Relaxed crystal structures

BiNiO3 (R3c), relaxed in r2SCAN:
{"group": "R3c", "cell": {"a": 5.455, "c": 13.282}, "sites": [["Bi", "6a", 0, 0, 0], ["Ni", "6a", 0, 0, 0.2267], ["O", "18b", 0.4459, 0.0167, 0.9655]]}

BiW2O6 (P4/mmm), relaxed in r2SCAN:
{"group": "P4/mmm", "cell": {"a": 3.889, "c": 7.906}, "sites": [["Bi", "1a", 0, 0, 0], ["W", "2h", 0.5, 0.5, 0.2652], ["O", "1c", 0.5, 0.5, 0], ["O", "1d", 0.5, 0.5, 0.5], ["O", "4i", 0, 0.5, 0.2474]]}

KSrBi2O6 (I-42m), relaxed in PBEsol:
{"group": "I-42m", "cell": {"a": 5.901, "c": 8.589}, "sites": [["K", "2a", 0, 0, 0], ["Sr", "2b", 0, 0, 0.5], ["Bi", "4d", 0, 0.5, 0.25], ["O", "4c", 0, 0.5, 0], ["O", "8i", 0.1906, 0.1906, 0.2657]]}

BiWO3 (Pm-3m), relaxed in r2SCAN:
{"group": "Pm-3m", "cell": {"a": 4.013}, "sites": [["Bi", "1a", 0, 0, 0], ["W", "1b", 0.5, 0.5, 0.5], ["O", "3c", 0, 0.5, 0.5]]}

BiWO3 (Pm-3m), relaxed in PBEsol:
{"group": "Pm-3m", "cell": {"a": 3.992}, "sites": [["Bi", "1a", 0, 0, 0], ["W", "1b", 0.5, 0.5, 0.5], ["O", "3c", 0, 0.5, 0.5]]}
